Relaxed structures from a DFT study of a neutral Ga atom on Si's site in clean Si(001)-2×1, calculated in a cell of four dimers

They can include metastable forms and reference structures, such as a clean host or a free molecule. Learned potentials proposed many of the starting structures, and made any amorphous part.

A slab (GaH16Si111, net moment 1 μB), relaxed in r2SCAN+rVV10 with the first 32 atoms held:
128
Lattice="10.8716 0 0 0 10.8716 0 0 0 32.5" pbc="T T F"
H 3.276 0.558 6
H 8.711 0.558 6
H 4.878 2.16 6
H 10.314 2.16 6
H 0.558 3.276 6
H 5.994 3.276 6
H 2.16 4.878 6
H 7.596 4.878 6
H 3.276 5.994 6
H 8.711 5.994 6
H 4.878 7.596 6
H 10.314 7.596 6
H 0.558 8.711 6
H 5.994 8.711 6
H 2.16 10.314 6
H 7.596 10.314 6
Si 4.077 1.359 6.968
Si 9.513 1.359 6.968
Si 1.359 4.077 6.968
Si 6.795 4.077 6.968
Si 4.077 6.795 6.968
Si 9.513 6.795 6.968
Si 1.359 9.513 6.968
Si 6.795 9.513 6.968
Si 0 0 8.327
Si 5.436 0 8.327
Si 2.718 2.718 8.327
Si 8.154 2.718 8.327
Si 0 5.436 8.327
Si 5.436 5.436 8.327
Si 2.718 8.154 8.327
Si 8.154 8.154 8.327
Si 1.358 1.359 9.681
Si 6.794 1.361 9.686
Si 4.08 4.076 9.686
Si 9.509 4.078 9.679
Si 1.36 6.795 9.687
Si 6.795 6.793 9.68
Si 4.076 9.512 9.681
Si 9.513 9.513 9.687
Si 2.717 0 11.037
Si 8.155 0.005 11.046
Si 10.866 2.718 11.033
Si 2.723 5.436 11.046
Si 8.153 5.435 11.04
Si 0 8.154 11.05
Si 5.436 8.151 11.035
Si 5.436 2.718 11.052
Si 4.071 1.352 12.403
Si 9.516 1.367 12.405
Si 1.354 4.071 12.387
Si 6.8 4.081 12.406
Si 4.087 6.795 12.404
Si 9.509 6.79 12.402
Si 1.365 9.517 12.404
Si 6.791 9.509 12.39
Si 0.004 0.006 13.765
Si 2.696 2.709 13.751
Si 8.164 2.73 13.771
Si 0.003 5.427 13.754
Si 5.443 5.439 13.772
Si 2.731 8.161 13.762
Si 8.141 8.151 13.753
Si 5.435 10.861 13.756
Si 1.358 1.353 15.147
Si 6.783 1.365 15.096
Si 4.064 4.058 15.088
Si 9.524 4.092 15.139
Si 1.362 6.797 15.098
Si 6.813 6.791 15.139
Si 4.087 9.509 15.142
Si 9.506 9.511 15.097
Si 8.147 0.006 16.445
Si 5.42 2.72 16.44
Si 2.717 5.43 16.444
Si 10.865 2.714 16.515
Si 8.171 5.446 16.508
Si 5.443 8.142 16.511
Si 0.006 8.164 16.452
Si 2.723 10.861 16.516
Si 9.492 1.32 17.845
Si 4.112 1.372 17.818
Ga 6.793 4.045 17.849
Si 1.387 4.091 17.838
Si 4.057 6.759 17.84
Si 9.55 6.816 17.823
Si 1.349 9.481 17.84
Si 6.824 9.528 17.835
Si 5.47 0.021 19.196
Si 8.115 2.625 19.227
Si 2.789 2.758 19.183
Si 0.013 5.443 19.2
Si 5.398 5.436 19.23
Si 2.67 8.083 19.195
Si 8.208 8.194 19.195
Si 10.861 10.841 19.191
Si 1.351 1.414 20.433
Si 4.039 9.511 20.432
Si 9.471 4.052 20.454
Si 6.784 6.847 20.465
Si 9.55 9.51 20.648
Si 6.81 1.298 20.682
Si 4.109 4.08 20.655
Si 1.355 6.742 20.66
Si 2.697 0.031 21.749
Si 10.869 2.755 21.803
Si 8.114 5.444 21.781
Si 5.403 8.231 21.831
Si 5.464 2.702 22.046
Si 10.868 8.106 22.045
Si 2.711 5.368 22.061
Si 8.199 10.833 22.08
Si 3.972 1.324 23.267
Si 9.56 1.47 23.318
Si 6.989 3.994 23.334
Si 9.408 6.713 23.305
Si 4.163 6.792 23.271
Si 1.477 9.497 23.264
Si 1.421 3.869 23.371
Si 6.932 9.299 23.371
Si 0.757 0.692 24.048
Si 4.935 10.217 24.026
Si 10.226 4.655 24.052
Si 6.229 6.044 24.057
Si 3.306 8.624 24.443
Si 2.365 2.212 24.801
Si 8.641 3.096 24.793
Si 7.789 7.616 24.804

A slab (GaH16Si111), relaxed in r2SCAN+rVV10 with the first 32 atoms held:
128
Lattice="10.8716 0 0 0 10.8716 0 0 0 32.5" pbc="T T F"
H 3.276 0.558 6
H 8.711 0.558 6
H 4.878 2.16 6
H 10.314 2.16 6
H 0.558 3.276 6
H 5.994 3.276 6
H 2.16 4.878 6
H 7.596 4.878 6
H 3.276 5.994 6
H 8.711 5.994 6
H 4.878 7.596 6
H 10.314 7.596 6
H 0.558 8.711 6
H 5.994 8.711 6
H 2.16 10.314 6
H 7.596 10.314 6
Si 4.077 1.359 6.968
Si 9.513 1.359 6.968
Si 1.359 4.077 6.968
Si 6.795 4.077 6.968
Si 4.077 6.795 6.968
Si 9.513 6.795 6.968
Si 1.359 9.513 6.968
Si 6.795 9.513 6.968
Si 0 0 8.327
Si 5.436 0 8.327
Si 2.718 2.718 8.327
Si 8.154 2.718 8.327
Si 0 5.436 8.327
Si 5.436 5.436 8.327
Si 2.718 8.154 8.327
Si 8.154 8.154 8.327
Si 1.359 1.359 9.682
Si 6.794 1.352 9.682
Si 4.076 4.076 9.689
Si 9.52 4.077 9.674
Si 1.352 6.795 9.682
Si 6.795 6.795 9.681
Si 4.077 9.52 9.674
Si 9.513 9.513 9.69
Si 2.721 0.001 11.048
Si 0.001 2.721 11.048
Si 8.159 5.427 11.038
Si 5.427 8.159 11.037
Si 5.444 2.713 11.052
Si 2.713 5.445 11.052
Si 10.87 8.151 11.063
Si 8.15 10.87 11.062
Si 4.072 1.359 12.411
Si 9.519 1.364 12.409
Si 1.359 4.072 12.41
Si 6.808 4.076 12.376
Si 4.075 6.808 12.377
Si 9.5 6.788 12.411
Si 1.364 9.52 12.409
Si 6.788 9.5 12.411
Si 0.006 0.006 13.786
Si 2.701 2.701 13.789
Si 8.158 2.737 13.772
Ga 5.444 5.444 13.802
Si 10.866 5.43 13.773
Si 8.146 8.146 13.79
Si 2.737 8.158 13.772
Si 5.43 10.866 13.773
Si 6.792 1.369 15.105
Si 4.056 4.056 15.116
Si 1.371 6.792 15.105
Si 9.512 9.511 15.104
Si 1.352 1.353 15.158
Si 9.509 4.087 15.158
Si 6.808 6.809 15.174
Si 4.086 9.51 15.158
Si 8.151 0.002 16.46
Si 5.419 2.711 16.47
Si 10.869 2.723 16.537
Si 2.712 5.418 16.471
Si 8.162 5.454 16.548
Si 0.003 8.149 16.46
Si 5.453 8.162 16.549
Si 2.722 10.87 16.537
Si 6.764 4.053 17.845
Si 4.052 6.765 17.847
Si 9.482 1.335 17.853
Si 4.108 1.376 17.869
Si 1.376 4.109 17.87
Si 9.553 6.82 17.87
Si 1.333 9.482 17.852
Si 6.819 9.554 17.87
Si 5.458 0.024 19.243
Si 8.088 2.662 19.216
Si 2.776 2.777 19.221
Si 5.414 5.413 19.22
Si 0.023 5.458 19.244
Si 2.66 8.09 19.216
Si 8.216 8.216 19.22
Si 10.849 10.849 19.218
Si 1.383 1.378 20.457
Si 9.483 4.049 20.462
Si 6.822 6.816 20.455
Si 4.054 9.479 20.46
Si 6.771 1.347 20.701
Si 4.099 4.101 20.695
Si 1.344 6.774 20.702
Si 9.535 9.538 20.695
Si -0.001 2.712 21.794
Si 8.152 5.433 21.8
Si 5.437 8.146 21.794
Si 2.718 10.865 21.793
Si 8.153 0.005 22.1
Si 5.434 2.724 22.108
Si 2.723 5.438 22.106
Si 0.003 8.158 22.1
Si 3.916 1.359 23.338
Si 9.51 1.516 23.343
Si 1.353 3.924 23.334
Si 6.946 4.084 23.349
Si 9.356 6.8 23.339
Si 4.081 6.951 23.346
Si 6.787 9.362 23.333
Si 1.514 9.516 23.341
Si 0.698 0.703 24.072
Si 10.166 4.74 24.071
Si 6.143 6.148 24.08
Si 4.724 10.169 24.068
Si 2.264 2.274 24.795
Si 8.6 3.168 24.803
Si 7.71 7.721 24.796
Si 3.161 8.6 24.803
